Relaxed structures from a DFT study of these cases:
- H2 adsorbed on amorphous HfO2 with 6.7 OH per nm², carrying the product of O-H* + RuCp2 → O-Ru(C5H5)* + CpH
- the reaction Ru(C5H5)* + H2 → RuH(C5H5)* + H* (with that H on an atom that held the fragment) on amorphous HfO2 with 6.7 OH per nm², carrying the product of O-H* + RuCp2 → O-Ru(C5H5)* + CpH
- the reaction Ru(C5H5)* + H2 → RuH* + CpH on amorphous HfO2 with 6.7 OH per nm², carrying the product of O-H* + RuCp2 → O-Ru(C5H5)* + CpH

They can include metastable forms and reference structures, such as a clean host or a free molecule. Learned potentials proposed many of the starting structures, and made any amorphous part.

A slab (C5H20Hf28O63Ru), relaxed in r2SCAN+rVV10 with the first 49 atoms held:
117
Lattice="11.0452 0 0 -0.3012 10.8186 0 0 0 30" pbc="T T F"
H 3.936 6.808 6
O 4.146 7.474 6.655
H 0.503 1.544 7.021
H 2.618 3.776 7.006
O 1.034 0.885 7.479
O 1.971 3.436 7.627
H 6.892 8.544 7.691
O 1.544 9.102 7.87
O 9.528 8.735 8.066
Hf 3.057 7.979 8.209
H 4.377 10.627 8.22
O 2.018 6.307 8.3
O 4.565 9.685 8.312
O 6.901 8.256 8.61
Hf -0.088 9.996 8.558
O 10.165 4.413 8.75
Hf 2.333 1.742 8.914
O 4.261 1.958 8.916
Hf 1.026 4.792 8.981
H 6.879 6.044 8.958
O 9.872 0.572 9.287
O 6.962 5.309 9.578
O 7.57 2.533 9.751
Hf 8.725 8.243 9.782
O 1.72 0.124 9.932
Hf 5.617 9.168 10.042
O 1.548 3.061 10.13
Hf 8.717 4.309 10.109
O 3.958 7.954 10.117
Hf 5.618 2.347 10.356
O 9.403 6.454 10.39
O 10.53 9.066 10.431
O 5.564 0.263 10.567
Hf 8.797 1.012 10.78
O 7.66 9.826 10.836
O 0.983 5.385 10.872
O 5.046 4.194 10.951
O 6.887 7.56 10.973
O 9.74 2.813 11.216
Hf 6.206 5.764 11.69
O 1.466 8.172 11.661
Hf 0.732 10.249 11.7
Hf -0.152 6.857 11.828
Hf 0.517 3.438 11.92
O 7.726 4.499 11.956
O 4.279 2.08 12.061
O 6.846 1.814 12.203
Hf 3.387 7.977 12.179
O 5.192 9.052 12.168
O 9.956 0.159 12.266
O 0.981 1.478 12.341
O 4.179 6.115 12.336
O 2.795 10.178 12.546
Hf 5.145 0.3 12.643
O 10.299 5.042 12.603
Hf 7.397 8.71 12.732
Hf 4.033 3.991 12.795
O 9.418 8.09 12.793
O 2.083 3.894 13.144
O 6.754 6.892 13.462
O 6.698 10.463 13.476
Hf 7.485 3.131 13.599
O 5.793 4.278 13.614
O 0.46 9.903 13.734
O 0.398 6.872 13.93
Hf 10.792 1.061 13.991
O -0.07 3.159 14.228
O 3.028 8.109 14.244
O 8.872 1.74 14.258
O 4.439 0.146 14.53
Hf 10.232 5.161 14.589
O 8.285 4.71 14.805
Hf 10.177 8.601 14.758
O 7.963 8.775 14.822
Hf 2.271 10.097 14.763
H 5.802 4.926 14.907
O 3.214 5.186 15.002
Hf 7.916 0.142 15.125
O 1.569 1.222 15.071
O 6.584 1.88 15.087
Hf 1.859 3.314 15.134
O 3.894 2.845 15.172
Hf 7.418 6.73 15.352
Hf 1.955 6.794 15.374
O 9.635 10.526 15.397
O 9.452 6.849 15.643
O 0.756 5.056 15.829
O 5.875 5.369 15.838
O 1.008 8.604 15.874
Hf 4.952 1.362 16.122
Hf 4.218 4.558 16.747
O 3.122 10.707 16.712
O 6.254 10.693 16.685
H 8.197 3.248 16.758
O 6.493 7.759 16.853
H 6.157 9.746 16.917
H 5.609 7.428 17.039
O 2.35 3.563 17.217
O 3.084 6.458 17.154
O 5.051 2.815 17.503
H 2.512 10.792 17.45
H 1.667 4.147 17.566
C 8.21 3.297 17.838
H 3.006 6.843 18.029
H 8.407 5.49 18.187
H 7.94 1.153 18.501
C 8.308 4.492 18.593
O 5.027 5.162 18.591
H 5.468 6.005 18.722
C 8.037 2.198 18.756
Ru 6.387 3.524 19
H 5.102 2.859 19.999
C 8.202 4.173 19.983
C 8.034 2.748 20.075
H 5.466 3.496 20.456
H 8.277 4.866 20.806
H 7.924 2.183 20.989

A slab (C5H20Hf28O63Ru), relaxed in r2SCAN+rVV10 with the first 49 atoms held:
117
Lattice="11.0452 0 0 -0.3012 10.8186 0 0 0 30" pbc="T T F"
H 3.936 6.808 6
O 4.146 7.474 6.655
H 0.503 1.544 7.021
H 2.618 3.776 7.006
O 1.034 0.885 7.479
O 1.971 3.436 7.627
H 6.892 8.544 7.691
O 1.544 9.102 7.87
O 9.528 8.735 8.066
Hf 3.057 7.979 8.209
H 4.377 10.627 8.22
O 2.018 6.307 8.3
O 4.565 9.685 8.312
O 6.901 8.256 8.61
Hf -0.088 9.996 8.558
O 10.165 4.413 8.75
Hf 2.333 1.742 8.914
O 4.261 1.958 8.916
Hf 1.026 4.792 8.981
H 6.879 6.044 8.958
O 9.872 0.572 9.287
O 6.962 5.309 9.578
O 7.57 2.533 9.751
Hf 8.725 8.243 9.782
O 1.72 0.124 9.932
Hf 5.617 9.168 10.042
O 1.548 3.061 10.13
Hf 8.717 4.309 10.109
O 3.958 7.954 10.117
Hf 5.618 2.347 10.356
O 9.403 6.454 10.39
O 10.53 9.066 10.431
O 5.564 0.263 10.567
Hf 8.797 1.012 10.78
O 7.66 9.826 10.836
O 0.983 5.385 10.872
O 5.046 4.194 10.951
O 6.887 7.56 10.973
O 9.74 2.813 11.216
Hf 6.206 5.764 11.69
O 1.466 8.172 11.661
Hf 0.732 10.249 11.7
Hf -0.152 6.857 11.828
Hf 0.517 3.438 11.92
O 7.726 4.499 11.956
O 4.279 2.08 12.061
O 6.846 1.814 12.203
Hf 3.387 7.977 12.179
O 5.192 9.052 12.168
O 9.956 0.159 12.266
O 0.981 1.478 12.341
O 4.179 6.116 12.337
O 2.795 10.178 12.546
Hf 5.145 0.3 12.643
O 10.299 5.042 12.604
Hf 7.397 8.71 12.732
Hf 4.033 3.991 12.796
O 9.418 8.09 12.794
O 2.083 3.894 13.144
O 6.755 6.892 13.462
O 6.698 10.463 13.476
Hf 7.485 3.132 13.599
O 5.793 4.279 13.613
O 0.46 9.903 13.734
O 0.398 6.872 13.93
Hf 10.792 1.061 13.991
O -0.07 3.159 14.227
O 3.028 8.109 14.244
O 8.872 1.74 14.259
O 4.439 0.144 14.53
Hf 10.231 5.161 14.589
O 8.285 4.709 14.807
Hf 10.177 8.601 14.758
O 7.963 8.775 14.822
Hf 2.271 10.097 14.763
H 5.802 4.928 14.904
O 3.213 5.187 15.002
Hf 7.916 0.142 15.125
O 1.569 1.222 15.071
O 6.583 1.88 15.085
Hf 1.859 3.314 15.133
O 3.894 2.845 15.168
Hf 7.418 6.73 15.352
Hf 1.954 6.795 15.374
O 9.635 10.526 15.398
O 9.452 6.849 15.643
O 0.756 5.056 15.829
O 5.874 5.371 15.834
O 1.007 8.605 15.874
Hf 4.951 1.364 16.12
Hf 4.218 4.561 16.746
O 3.122 10.708 16.712
O 6.255 10.697 16.687
H 8.2 3.191 16.763
O 6.493 7.757 16.855
H 6.157 9.75 16.922
H 5.606 7.431 17.035
O 2.352 3.563 17.216
O 3.083 6.459 17.154
H 2.511 10.795 17.45
O 5.053 2.818 17.5
H 1.668 4.148 17.564
C 8.214 3.264 17.841
H 3.008 6.844 18.029
H 8.422 5.464 18.135
H 7.939 1.138 18.554
C 8.315 4.477 18.566
O 5.033 5.169 18.586
H 5.483 6.009 18.706
C 8.035 2.188 18.785
Ru 6.388 3.527 18.998
H 5.102 2.866 19.992
C 8.204 4.193 19.964
C 8.032 2.771 20.09
H 5.468 3.503 20.45
H 8.281 4.906 20.769
H 7.918 2.23 21.017

A slab (C5H20Hf28O63Ru), relaxed in r2SCAN+rVV10 with the first 49 atoms held:
117
Lattice="11.0452 0 0 -0.3012 10.8186 0 0 0 30" pbc="T T F"
H 3.936 6.808 6
O 4.146 7.474 6.655
H 0.503 1.544 7.021
H 2.618 3.776 7.006
O 1.034 0.885 7.479
O 1.971 3.436 7.627
H 6.892 8.544 7.691
O 1.544 9.102 7.87
O 9.528 8.735 8.066
Hf 3.057 7.979 8.209
H 4.377 10.627 8.22
O 2.018 6.307 8.3
O 4.565 9.685 8.312
O 6.901 8.256 8.61
Hf -0.088 9.996 8.558
O 10.165 4.413 8.75
Hf 2.333 1.742 8.914
O 4.261 1.958 8.916
Hf 1.026 4.792 8.981
H 6.879 6.044 8.958
O 9.872 0.572 9.287
O 6.962 5.309 9.578
O 7.57 2.533 9.751
Hf 8.725 8.243 9.782
O 1.72 0.124 9.932
Hf 5.617 9.168 10.042
O 1.548 3.061 10.13
Hf 8.717 4.309 10.109
O 3.958 7.954 10.117
Hf 5.618 2.347 10.356
O 9.403 6.454 10.39
O 10.53 9.066 10.431
O 5.564 0.263 10.567
Hf 8.797 1.012 10.78
O 7.66 9.826 10.836
O 0.983 5.385 10.872
O 5.046 4.194 10.951
O 6.887 7.56 10.973
O 9.74 2.813 11.216
Hf 6.206 5.764 11.69
O 1.466 8.172 11.661
Hf 0.732 10.249 11.7
Hf -0.152 6.857 11.828
Hf 0.517 3.438 11.92
O 7.726 4.499 11.956
O 4.279 2.08 12.061
O 6.846 1.814 12.203
Hf 3.387 7.977 12.179
O 5.192 9.052 12.168
O 9.963 0.162 12.258
O 0.991 1.482 12.347
O 4.183 6.117 12.342
Hf 5.147 0.302 12.647
O 10.294 5.043 12.582
O 2.794 10.181 12.55
Hf 7.38 8.689 12.749
Hf 4.042 3.982 12.821
O 9.41 8.093 12.797
O 2.079 3.935 13.148
O 6.74 6.88 13.484
O 6.697 10.456 13.482
Hf 7.5 3.127 13.585
O 5.807 4.267 13.64
O 0.455 9.909 13.733
O 0.4 6.877 13.915
Hf 10.773 1.051 13.981
O -0.087 3.152 14.19
O 8.86 1.724 14.273
O 3.018 8.128 14.252
O 4.435 0.158 14.535
Hf 10.241 5.163 14.559
O 8.307 4.715 14.761
Hf 10.159 8.611 14.752
O 7.946 8.76 14.839
Hf 2.271 10.105 14.76
H 5.911 4.743 14.986
O 3.255 5.27 15.004
Hf 7.891 0.131 15.141
O 1.534 1.226 15.082
O 6.563 1.877 15.053
O 3.86 2.867 15.066
Hf 1.838 3.286 15.103
Hf 7.447 6.686 15.388
Hf 1.921 6.82 15.371
O 9.617 10.523 15.396
O 9.483 6.847 15.624
O 0.768 5.033 15.793
O 5.98 5.19 15.925
O 1.001 8.626 15.871
Hf 4.931 1.442 16.095
H 9.112 2.938 16.559
Hf 4.125 4.665 16.748
O 6.215 10.748 16.706
O 3.097 10.792 16.716
O 6.607 7.665 16.915
H 6.082 9.825 16.989
O 2.354 3.533 17.189
O 2.866 6.407 17.238
H 2.75 0.129 17.411
O 5.074 2.956 17.429
C 8.764 3.307 17.514
H 1.651 4.097 17.54
H 9.415 5.477 17.535
H 6.126 7.138 17.57
Ru 6.835 4.133 17.843
H 3.106 7.018 17.938
C 8.898 4.657 18.012
H 7.747 1.516 18.388
O 5.198 5.523 18.36
H 4.007 9.037 18.409
C 8.051 2.548 18.489
H 4.387 8.59 18.871
C 8.254 4.715 19.282
H 4.98 5.399 19.285
C 7.723 3.41 19.591
H 8.156 5.602 19.892
H 7.196 3.125 20.489

A slab (C5H20Hf28O63Ru), relaxed in r2SCAN+rVV10 with the first 49 atoms held:
117
Lattice="11.0452 0 0 -0.3012 10.8186 0 0 0 30" pbc="T T F"
H 3.936 6.808 6
O 4.146 7.474 6.655
H 0.503 1.544 7.021
H 2.618 3.776 7.006
O 1.034 0.885 7.479
O 1.971 3.436 7.627
H 6.892 8.544 7.691
O 1.544 9.102 7.87
O 9.528 8.735 8.066
Hf 3.057 7.979 8.209
H 4.377 10.627 8.22
O 2.018 6.307 8.3
O 4.565 9.685 8.312
O 6.901 8.256 8.61
Hf -0.088 9.996 8.558
O 10.165 4.413 8.75
Hf 2.333 1.742 8.914
O 4.261 1.958 8.916
Hf 1.026 4.792 8.981
H 6.879 6.044 8.958
O 9.872 0.572 9.287
O 6.962 5.309 9.578
O 7.57 2.533 9.751
Hf 8.725 8.243 9.782
O 1.72 0.124 9.932
Hf 5.617 9.168 10.042
O 1.548 3.061 10.13
Hf 8.717 4.309 10.109
O 3.958 7.954 10.117
Hf 5.618 2.347 10.356
O 9.403 6.454 10.39
O 10.53 9.066 10.431
O 5.564 0.263 10.567
Hf 8.797 1.012 10.78
O 7.66 9.826 10.836
O 0.983 5.385 10.872
O 5.046 4.194 10.951
O 6.887 7.56 10.973
O 9.74 2.813 11.216
Hf 6.206 5.764 11.69
O 1.466 8.172 11.661
Hf 0.732 10.249 11.7
Hf -0.152 6.857 11.828
Hf 0.517 3.438 11.92
O 7.726 4.499 11.956
O 4.279 2.08 12.061
O 6.846 1.814 12.203
Hf 3.387 7.977 12.179
O 5.192 9.052 12.168
O 9.969 0.169 12.259
O 0.994 1.486 12.349
O 4.178 6.123 12.341
Hf 5.144 0.298 12.642
O 10.29 5.045 12.596
O 2.793 10.19 12.551
Hf 7.387 8.69 12.746
Hf 4.031 3.971 12.81
O 9.413 8.103 12.816
O 2.069 3.959 13.139
O 6.769 6.881 13.455
O 6.71 10.461 13.476
Hf 7.489 3.142 13.581
O 5.809 4.301 13.584
O 0.459 9.914 13.736
O 0.412 6.87 13.919
Hf 10.789 1.064 13.989
O -0.067 3.16 14.212
O 8.867 1.742 14.266
O 3.02 8.126 14.252
O 4.466 0.114 14.538
Hf 10.257 5.159 14.58
O 8.302 4.719 14.823
H 5.749 5.012 14.822
Hf 10.177 8.612 14.763
Hf 2.275 10.11 14.764
O 7.908 8.746 14.884
O 3.88 2.843 14.967
O 3.214 5.234 15.029
Hf 7.889 0.156 15.129
O 1.556 1.231 15.081
O 6.575 1.902 15.057
Hf 1.868 3.325 15.114
Hf 7.481 6.67 15.365
Hf 1.939 6.813 15.381
O 9.605 10.521 15.388
O 9.511 6.845 15.633
O 5.833 5.459 15.749
O 0.764 5.044 15.827
O 0.996 8.633 15.872
Hf 4.902 1.471 16.054
O 3.117 10.794 16.711
O 6.208 10.795 16.71
H 8.243 3.065 16.773
Hf 4.231 4.718 16.778
H 5.944 9.916 17.008
O 2.419 3.559 17.181
O 2.96 6.472 17.215
O 6.943 7.313 17.232
H 2.785 0.123 17.42
O 5.06 2.948 17.413
H 1.715 4.119 17.535
H 7.532 7.917 17.69
C 8.234 3.198 17.845
H 8.623 5.385 18.021
H 3.078 6.994 18.01
H 5.847 6.187 18.194
O 5.236 5.454 18.425
C 8.425 4.438 18.504
H 7.739 1.152 18.657
C 7.926 2.199 18.839
Ru 6.405 3.693 18.919
H 5.033 3.215 19.907
C 8.242 4.247 19.909
C 7.935 2.854 20.108
H 5.454 3.83 20.347
H 8.354 4.996 20.676
H 7.742 2.381 21.059

A slab (C5H18Hf28O63Ru), relaxed in r2SCAN+rVV10 with the first 49 atoms held:
115
Lattice="11.0452 0 0 -0.3012 10.8186 0 0 0 30" pbc="T T F"
H 3.936 6.808 6
O 4.146 7.474 6.655
H 0.503 1.544 7.021
H 2.618 3.776 7.006
O 1.034 0.885 7.479
O 1.971 3.436 7.627
H 6.892 8.544 7.691
O 1.544 9.102 7.87
O 9.528 8.735 8.066
Hf 3.057 7.979 8.209
H 4.377 10.627 8.22
O 2.018 6.307 8.3
O 4.565 9.685 8.312
O 6.901 8.256 8.61
Hf -0.088 9.996 8.558
O 10.165 4.413 8.75
Hf 2.333 1.742 8.914
O 4.261 1.958 8.916
Hf 1.026 4.792 8.981
H 6.879 6.044 8.958
O 9.872 0.572 9.287
O 6.962 5.309 9.578
O 7.57 2.533 9.751
Hf 8.725 8.243 9.782
O 1.72 0.124 9.932
Hf 5.617 9.168 10.042
O 1.548 3.061 10.13
Hf 8.717 4.309 10.109
O 3.958 7.954 10.117
Hf 5.618 2.347 10.356
O 9.403 6.454 10.39
O 10.53 9.066 10.431
O 5.564 0.263 10.567
Hf 8.797 1.012 10.78
O 7.66 9.826 10.836
O 0.983 5.385 10.872
O 5.046 4.194 10.951
O 6.887 7.56 10.973
O 9.74 2.813 11.216
Hf 6.206 5.764 11.69
O 1.466 8.172 11.661
Hf 0.732 10.249 11.7
Hf -0.152 6.857 11.828
Hf 0.517 3.438 11.92
O 7.726 4.499 11.956
O 4.279 2.08 12.061
O 6.846 1.814 12.203
Hf 3.387 7.977 12.179
O 5.192 9.052 12.168
O 9.964 0.165 12.262
O 0.986 1.482 12.345
O 4.175 6.12 12.334
Hf 5.146 0.299 12.643
O 10.295 5.044 12.598
O 2.796 10.185 12.551
Hf 7.389 8.689 12.746
Hf 4.026 3.983 12.791
O 9.416 8.099 12.814
O 2.073 3.914 13.14
O 6.771 6.881 13.453
O 6.703 10.456 13.482
Hf 7.485 3.139 13.591
O 5.799 4.289 13.574
O 0.46 9.912 13.736
O 0.413 6.87 13.921
Hf 10.79 1.062 13.988
O -0.073 3.158 14.222
O 8.865 1.737 14.261
O 3.023 8.125 14.253
O 4.447 0.153 14.535
Hf 10.251 5.16 14.582
O 8.295 4.721 14.818
H 5.724 5.051 14.779
Hf 10.179 8.608 14.763
Hf 2.274 10.111 14.764
O 7.918 8.746 14.877
O 3.19 5.224 14.991
Hf 7.896 0.149 15.131
O 1.565 1.231 15.073
O 6.573 1.887 15.064
O 3.899 2.88 15.086
Hf 1.86 3.327 15.128
Hf 7.474 6.672 15.372
Hf 1.942 6.811 15.384
O 9.612 10.521 15.389
O 9.508 6.844 15.638
O 5.798 5.491 15.705
O 0.758 5.047 15.831
O 0.999 8.63 15.875
Hf 4.927 1.438 16.091
H 8.753 2.794 16.736
Hf 4.225 4.664 16.727
O 3.129 10.764 16.716
O 6.22 10.76 16.709
H 5.986 9.872 17.008
O 2.403 3.557 17.192
O 3.011 6.437 17.198
O 6.915 7.354 17.217
H 2.813 0.057 17.445
O 5.079 2.919 17.471
H 1.715 4.104 17.589
H 7.55 7.885 17.704
C 8.569 3.046 17.773
H 9.051 5.252 17.814
H 3.13 6.952 17.999
H 5.86 6.161 18.192
C 8.715 4.369 18.341
O 5.354 5.337 18.345
Ru 6.719 3.727 18.462
H 7.891 1.114 18.694
C 8.118 2.164 18.802
C 8.337 4.305 19.714
C 7.93 2.954 19.985
H 8.317 5.128 20.412
H 7.543 2.593 20.926

A slab (H14Hf28O63Ru), relaxed in r2SCAN+rVV10 with the first 49 atoms held:
106
Lattice="11.0452 0 0 -0.3012 10.8186 0 0 0 30" pbc="T T F"
H 3.936 6.808 6
O 4.146 7.474 6.655
H 0.503 1.544 7.021
H 2.618 3.776 7.006
O 1.034 0.885 7.479
O 1.971 3.436 7.627
H 6.892 8.544 7.691
O 1.544 9.102 7.87
O 9.528 8.735 8.066
Hf 3.057 7.979 8.209
H 4.377 10.627 8.22
O 2.018 6.307 8.3
O 4.565 9.685 8.312
O 6.901 8.256 8.61
Hf -0.088 9.996 8.558
O 10.165 4.413 8.75
Hf 2.333 1.742 8.914
O 4.261 1.958 8.916
Hf 1.026 4.792 8.981
H 6.879 6.044 8.958
O 9.872 0.572 9.287
O 6.962 5.309 9.578
O 7.57 2.533 9.751
Hf 8.725 8.243 9.782
O 1.72 0.124 9.932
Hf 5.617 9.168 10.042
O 1.548 3.061 10.13
Hf 8.717 4.309 10.109
O 3.958 7.954 10.117
Hf 5.618 2.347 10.356
O 9.403 6.454 10.39
O 10.53 9.066 10.431
O 5.564 0.263 10.567
Hf 8.797 1.012 10.78
O 7.66 9.826 10.836
O 0.983 5.385 10.872
O 5.046 4.194 10.951
O 6.887 7.56 10.973
O 9.74 2.813 11.216
Hf 6.206 5.764 11.69
O 1.466 8.172 11.661
Hf 0.732 10.249 11.7
Hf -0.152 6.857 11.828
Hf 0.517 3.438 11.92
O 7.726 4.499 11.956
O 4.279 2.08 12.061
O 6.846 1.814 12.203
Hf 3.387 7.977 12.179
O 5.192 9.052 12.168
O 9.976 0.175 12.254
O 4.181 6.128 12.348
O 1.003 1.492 12.354
Hf 5.152 0.301 12.644
O 10.283 5.045 12.59
O 2.79 10.194 12.56
Hf 4.036 3.957 12.819
O 9.408 8.108 12.814
Hf 7.381 8.685 12.75
O 2.066 4.016 13.141
O 6.768 6.876 13.461
O 6.716 10.46 13.475
Hf 7.48 3.147 13.582
O 5.806 4.319 13.608
O 0.452 9.915 13.735
O 0.406 6.869 13.911
Hf 10.783 1.067 13.988
O -0.06 3.16 14.197
O 8.862 1.749 14.272
O 3.008 8.122 14.255
O 4.482 0.072 14.548
Hf 10.256 5.151 14.572
O 3.85 2.797 14.839
O 8.3 4.723 14.825
Hf 10.161 8.621 14.756
Hf 2.267 10.108 14.764
H 5.726 4.996 14.905
O 7.899 8.737 14.895
O 6.543 1.897 15.006
Hf 7.877 0.168 15.135
O 1.539 1.23 15.091
Hf 1.877 3.327 15.1
O 3.226 5.251 15.103
Hf 7.497 6.648 15.364
Hf 1.906 6.822 15.37
O 9.593 10.525 15.384
O 9.519 6.845 15.616
O 0.763 5.034 15.816
O 5.827 5.453 15.824
O 0.984 8.639 15.869
Hf 4.867 1.494 15.996
O 3.4 0.005 16.703
O 6.506 0.047 16.72
Hf 4.178 4.874 16.892
H 5.963 10.012 17.097
O 2.464 3.538 17.159
O 2.842 6.526 17.266
O 7.061 7.248 17.279
H 2.756 0.193 17.393
O 5.093 2.942 17.393
H 1.738 4.005 17.591
H 7.704 7.78 17.752
H 2.972 7.103 18.021
H 5.979 6.394 18.137
O 5.185 5.883 18.484
Ru 5.561 3.992 18.948
H 4.239 3.891 19.761

A slab (C5H20Hf28O63Ru), relaxed in r2SCAN+rVV10 with the first 49 atoms held:
117
Lattice="11.0452 0 0 -0.3012 10.8186 0 0 0 30" pbc="T T F"
H 3.936 6.808 6
O 4.146 7.474 6.655
H 0.503 1.544 7.021
H 2.618 3.776 7.006
O 1.034 0.885 7.479
O 1.971 3.436 7.627
H 6.892 8.544 7.691
O 1.544 9.102 7.87
O 9.528 8.735 8.066
Hf 3.057 7.979 8.209
H 4.377 10.627 8.22
O 2.018 6.307 8.3
O 4.565 9.685 8.312
O 6.901 8.256 8.61
Hf -0.088 9.996 8.558
O 10.165 4.413 8.75
Hf 2.333 1.742 8.914
O 4.261 1.958 8.916
Hf 1.026 4.792 8.981
H 6.879 6.044 8.958
O 9.872 0.572 9.287
O 6.962 5.309 9.578
O 7.57 2.533 9.751
Hf 8.725 8.243 9.782
O 1.72 0.124 9.932
Hf 5.617 9.168 10.042
O 1.548 3.061 10.13
Hf 8.717 4.309 10.109
O 3.958 7.954 10.117
Hf 5.618 2.347 10.356
O 9.403 6.454 10.39
O 10.53 9.066 10.431
O 5.564 0.263 10.567
Hf 8.797 1.012 10.78
O 7.66 9.826 10.836
O 0.983 5.385 10.872
O 5.046 4.194 10.951
O 6.887 7.56 10.973
O 9.74 2.813 11.216
Hf 6.206 5.764 11.69
O 1.466 8.172 11.661
Hf 0.732 10.249 11.7
Hf -0.152 6.857 11.828
Hf 0.517 3.438 11.92
O 7.726 4.499 11.956
O 4.279 2.08 12.061
O 6.846 1.814 12.203
Hf 3.387 7.977 12.179
O 5.192 9.052 12.168
O 9.956 0.161 12.264
O 0.979 1.476 12.338
O 4.172 6.112 12.329
Hf 5.153 0.298 12.637
O 10.295 5.037 12.593
O 2.797 10.175 12.55
Hf 7.384 8.697 12.746
Hf 4.023 4.002 12.762
O 9.414 8.089 12.786
O 2.087 3.871 13.161
O 6.741 6.889 13.477
O 6.684 10.461 13.493
Hf 7.475 3.128 13.609
O 5.768 4.25 13.61
O 0.454 9.901 13.73
O 0.399 6.865 13.914
Hf 10.785 1.06 13.989
O -0.077 3.152 14.224
O 3.022 8.105 14.242
O 8.857 1.728 14.261
O 4.428 0.159 14.531
Hf 10.219 5.149 14.576
Hf 10.158 8.596 14.746
O 8.276 4.698 14.812
O 7.956 8.773 14.811
Hf 2.253 10.084 14.762
H 5.768 4.934 14.895
O 3.199 5.189 15.017
Hf 7.917 0.128 15.144
O 1.568 1.221 15.068
O 6.565 1.871 15.101
Hf 1.847 3.315 15.158
O 3.892 2.855 15.299
Hf 7.423 6.709 15.406
Hf 1.929 6.795 15.365
O 9.634 10.52 15.393
O 9.469 6.839 15.612
O 0.742 5.047 15.816
O 5.841 5.369 15.822
O 1.003 8.606 15.866
Hf 4.938 1.318 16.105
O 3.112 10.68 16.71
O 6.25 10.701 16.711
Hf 4.187 4.613 16.762
H 8.06 3.316 16.871
O 6.766 7.751 16.976
H 6.189 9.771 17.012
O 2.343 3.569 17.238
O 2.992 6.431 17.179
H 2.512 10.744 17.458
O 5.053 2.803 17.582
H 1.664 4.116 17.648
H 9.557 5.419 17.688
C 8.273 3.567 17.901
H 6.817 7.339 17.863
H 2.923 6.91 18.007
H 5.723 3.02 18.265
C 9.054 4.709 18.33
O 5.035 5.253 18.575
H 4.928 6.181 18.796
C 7.825 2.862 19.048
Ru 7.085 4.962 19.036
H 7.3 1.918 19.067
H 7.004 6.592 19.38
C 9.063 4.718 19.756
C 8.242 3.63 20.193
H 9.541 5.448 20.389
H 8.014 3.397 21.223

A slab (C5H18Hf28O63Ru), relaxed in r2SCAN+rVV10 with the first 49 atoms held:
115
Lattice="11.0452 0 0 -0.3012 10.8186 0 0 0 30" pbc="T T F"
H 3.936 6.808 6
O 4.146 7.474 6.655
H 0.503 1.544 7.021
H 2.618 3.776 7.006
O 1.034 0.885 7.479
O 1.971 3.436 7.627
H 6.892 8.544 7.691
O 1.544 9.102 7.87
O 9.528 8.735 8.066
Hf 3.057 7.979 8.209
H 4.377 10.627 8.22
O 2.018 6.307 8.3
O 4.565 9.685 8.312
O 6.901 8.256 8.61
Hf -0.088 9.996 8.558
O 10.165 4.413 8.75
Hf 2.333 1.742 8.914
O 4.261 1.958 8.916
Hf 1.026 4.792 8.981
H 6.879 6.044 8.958
O 9.872 0.572 9.287
O 6.962 5.309 9.578
O 7.57 2.533 9.751
Hf 8.725 8.243 9.782
O 1.72 0.124 9.932
Hf 5.617 9.168 10.042
O 1.548 3.061 10.13
Hf 8.717 4.309 10.109
O 3.958 7.954 10.117
Hf 5.618 2.347 10.356
O 9.403 6.454 10.39
O 10.53 9.066 10.431
O 5.564 0.263 10.567
Hf 8.797 1.012 10.78
O 7.66 9.826 10.836
O 0.983 5.385 10.872
O 5.046 4.194 10.951
O 6.887 7.56 10.973
O 9.74 2.813 11.216
Hf 6.206 5.764 11.69
O 1.466 8.172 11.661
Hf 0.732 10.249 11.7
Hf -0.152 6.857 11.828
Hf 0.517 3.438 11.92
O 7.726 4.499 11.956
O 4.279 2.08 12.061
O 6.846 1.814 12.203
Hf 3.387 7.977 12.179
O 5.192 9.052 12.168
O 9.954 0.158 12.267
O 0.979 1.477 12.34
O 4.177 6.116 12.335
O 2.795 10.176 12.548
Hf 5.15 0.301 12.644
O 10.3 5.042 12.604
Hf 7.398 8.708 12.732
Hf 4.028 3.993 12.782
O 9.42 8.089 12.793
O 2.082 3.882 13.147
O 6.759 6.891 13.461
O 6.697 10.46 13.478
Hf 7.482 3.132 13.606
O 5.786 4.276 13.603
O 0.46 9.903 13.735
O 0.399 6.872 13.931
Hf 10.791 1.06 13.991
O -0.074 3.158 14.231
O 3.025 8.109 14.247
O 8.87 1.738 14.261
O 4.431 0.162 14.529
Hf 10.226 5.161 14.59
O 8.281 4.709 14.808
Hf 10.175 8.601 14.759
O 7.966 8.775 14.821
Hf 2.271 10.1 14.762
H 5.777 4.953 14.869
O 3.198 5.189 14.996
Hf 7.916 0.138 15.128
O 1.569 1.223 15.069
O 6.574 1.871 15.074
Hf 1.852 3.315 15.14
O 3.896 2.857 15.205
Hf 7.414 6.73 15.358
Hf 1.946 6.798 15.377
O 9.636 10.526 15.398
O 9.453 6.849 15.643
O 0.75 5.055 15.833
O 5.843 5.397 15.799
O 1.006 8.605 15.879
Hf 4.963 1.356 16.129
H 8.731 2.847 16.746
Hf 4.208 4.562 16.727
O 3.126 10.707 16.714
O 6.251 10.686 16.683
O 6.482 7.782 16.835
H 6.155 9.735 16.906
H 5.625 7.414 17.069
O 2.353 3.557 17.221
O 3.088 6.439 17.169
O 5.086 2.831 17.51
H 2.521 10.785 17.456
H 1.669 4.119 17.603
C 8.558 3.065 17.792
H 8.952 5.286 17.882
H 3 6.841 18.035
C 8.655 4.379 18.391
Ru 6.689 3.649 18.526
O 5.177 5.12 18.531
H 7.969 1.087 18.672
C 8.156 2.143 18.804
H 5.489 5.99 18.787
C 8.306 4.265 19.769
C 7.957 2.894 20.012
H 8.272 5.068 20.489
H 7.605 2.492 20.95
